Relaxed crystal structures

V5Ru6Ge (P2/m), relaxed in r2SCAN:
{"group": "P2/m", "cell": {"a": 4.261, "b": 5.876, "c": 6.68, "beta": 105.69}, "sites": [["V", "1a", 0, 0, 0], ["V", "2m", 0.3554, 0, 0.6525], ["V", "2n", 0.357, 0.5, 0.6537], ["Ru", "2j", 0.5, 0.2474, 0], ["Ru", "4o", 0.1339, 0.2489, 0.3214], ["Ge", "1b", 0, 0.5, 0]]}

MnRuBe4 (F-43m), relaxed in r2SCAN:
{"group": "F-43m", "cell": {"a": 6.078}, "sites": [["Mn", "4a", 0, 0, 0], ["Ru", "4c", 0.25, 0.25, 0.25], ["Be", "16e", 0.6247, 0.6247, 0.6247]]}

RuBe4Zn (F-43m), relaxed in r2SCAN:
{"group": "F-43m", "cell": {"a": 6.108}, "sites": [["Zn", "4a", 0, 0, 0], ["Ru", "4c", 0.25, 0.25, 0.25], ["Be", "16e", 0.6235, 0.6235, 0.6235]]}

MnRuAs2 (Pmn21), relaxed in r2SCAN:
{"group": "Pmn2_1", "cell": {"a": 3.698, "b": 5.541, "c": 6.134}, "sites": [["Mn", "2a", 0, 0.238, 0], ["Ru", "2a", 0, 0.7515, 0.1024], ["As", "2a", 0, 0.0651, 0.3881], ["As", "2a", 0, 0.544, 0.7154]]}

MnRuAs2 (P21/m), relaxed in r2SCAN:
{"group": "P2_1/m", "cell": {"a": 5.586, "b": 3.738, "c": 6.177, "beta": 88.41}, "sites": [["Ru", "2e", -0.0014, 0.25, 0.2042], ["Mn", "2e", 0.5051, 0.25, 0.2927], ["As", "2e", 0.184, 0.25, 0.5835], ["As", "2e", 0.7144, 0.25, 0.9129]]}
